Relaxed structures: Si0.1875Ge0.8125/Si0.59375Ge0.40625 on Si0.625Ge0.375(001)

Each layer is strained to the substrate's lattice, and an alloy is one quasirandom cell.

Bulk Si0.1875Ge0.8125, strained in its (001) plane (26 Ge and 6 Si atoms), relaxed in r2SCAN+rVV10:
32
Lattice="7.798 0 0 0 7.798 0 0 0 11.3442" pbc="T T T"
Ge 3.899 3.898 0.721
Ge 7.797 3.899 0.72
Ge 3.931 7.797 0.74
Ge 7.767 7.797 0.738
Ge 1.945 0.026 2.156
Ge 1.945 3.872 2.156
Ge 5.853 3.925 2.156
Si 5.854 7.773 2.156
Ge 5.857 1.924 3.536
Si 5.858 5.873 3.537
Si 1.939 1.953 3.564
Ge 1.94 5.844 3.563
Ge 3.88 1.951 4.94
Ge 3.933 5.849 4.939
Ge 0.018 1.951 4.987
Ge 7.764 5.849 4.986
Ge 3.899 0 6.368
Si 7.797 0 6.367
Ge 3.93 3.899 6.384
Si 7.77 3.899 6.384
Ge 5.876 0.004 7.77
Ge 1.923 3.903 7.771
Si 5.875 3.895 7.771
Ge 1.921 7.794 7.77
Ge 1.943 1.945 9.212
Ge 5.856 1.976 9.181
Ge 5.856 5.822 9.181
Ge 1.943 5.853 9.211
Ge 3.912 1.947 10.63
Ge 7.785 1.948 10.64
Ge 3.904 5.849 10.63
Ge 7.794 5.849 10.64

A superlattice of the two layers (57 Ge and 39 Si atoms), relaxed in r2SCAN:
96
Lattice="7.798 0 0 0 7.798 0 0 0 33.5578" pbc="T T T"
Ge 3.922 0.019 0.744
Ge 0 3.9 0.669
Ge 3.898 3.879 0.712
Ge 7.774 7.796 0.691
Ge 1.932 0.025 2.148
Ge 1.934 3.873 2.136
Ge 5.862 3.922 2.131
Si 5.865 7.776 2.131
Ge 5.866 1.923 3.518
Si 1.929 1.956 3.549
Si 5.863 5.874 3.511
Ge 1.935 5.842 3.551
Ge 3.88 1.952 4.917
Ge 3.937 5.848 4.918
Ge 0.016 1.952 4.98
Ge 7.759 5.848 4.974
Ge 3.9 0.001 6.351
Si 7.796 -0.001 6.356
Ge 3.931 3.899 6.37
Si 7.768 3.901 6.375
Ge 5.876 0.004 7.76
Ge 1.922 3.904 7.762
Si 5.876 3.895 7.761
Ge 1.921 7.793 7.759
Ge 1.941 1.944 9.205
Ge 5.859 1.977 9.173
Ge 5.859 5.822 9.175
Ge 1.941 5.853 9.205
Ge 3.914 1.949 10.619
Ge 7.784 1.947 10.643
Ge 3.905 5.848 10.62
Ge 7.793 5.85 10.644
Ge 7.764 0 12.094
Ge 0 3.897 12.073
Ge 3.9 3.899 12.056
Ge 3.934 7.797 12.07
Ge 1.96 0.029 13.495
Ge 1.955 3.87 13.504
Ge 5.844 3.927 13.504
Si 5.839 7.773 13.508
Si 1.96 1.947 14.913
Ge 5.839 1.925 14.889
Ge 1.956 5.85 14.906
Si 5.841 5.873 14.892
Ge 0.021 1.943 16.295
Ge 3.88 1.966 16.333
Ge 3.928 5.832 16.324
Ge 7.77 5.857 16.298
Si 3.903 3.903 17.733
Ge 7.794 3.898 17.733
Ge 0 0.002 17.753
Ge 3.9 7.794 17.766
Si 1.976 3.902 19.095
Si 5.822 3.914 19.094
Si 1.945 7.796 19.141
Si 5.854 7.784 19.14
Si 1.935 5.837 20.447
Si 1.955 1.962 20.46
Ge 5.842 1.965 20.497
Si 5.864 5.833 20.462
Si 0.039 1.984 21.834
Si 0.011 5.811 21.803
Ge 3.889 5.842 21.841
Si 3.859 1.956 21.854
Si 3.882 0.027 23.194
Si 0.04 3.907 23.194
Si 3.86 3.873 23.217
Ge 0.016 7.788 23.169
Ge 5.852 3.894 24.542
Ge 1.976 -0.001 24.625
Ge 5.822 0.005 24.57
Si 1.947 3.899 24.596
Si 1.929 1.983 25.979
Ge 5.872 1.96 26.003
Si 1.982 5.814 25.973
Ge 5.813 5.837 25.995
Si 0.033 1.957 27.36
Ge 3.867 1.987 27.39
Ge 0.036 5.843 27.353
Si 3.861 5.811 27.383
Ge 0.02 0.028 28.764
Ge 0.015 3.873 28.78
Si 3.883 3.928 28.793
Ge 3.879 7.767 28.769
Si 5.828 3.922 30.123
Si 5.851 7.776 30.125
Si 1.948 0.006 30.179
Si 1.97 3.895 30.176
Si 1.961 1.945 31.53
Ge 5.835 1.949 31.492
Si 5.874 5.85 31.479
Si 1.924 5.853 31.496
Si 7.797 5.851 32.846
Si 0.01 1.946 32.858
Si 3.887 1.94 32.89
Ge 3.899 5.857 32.853
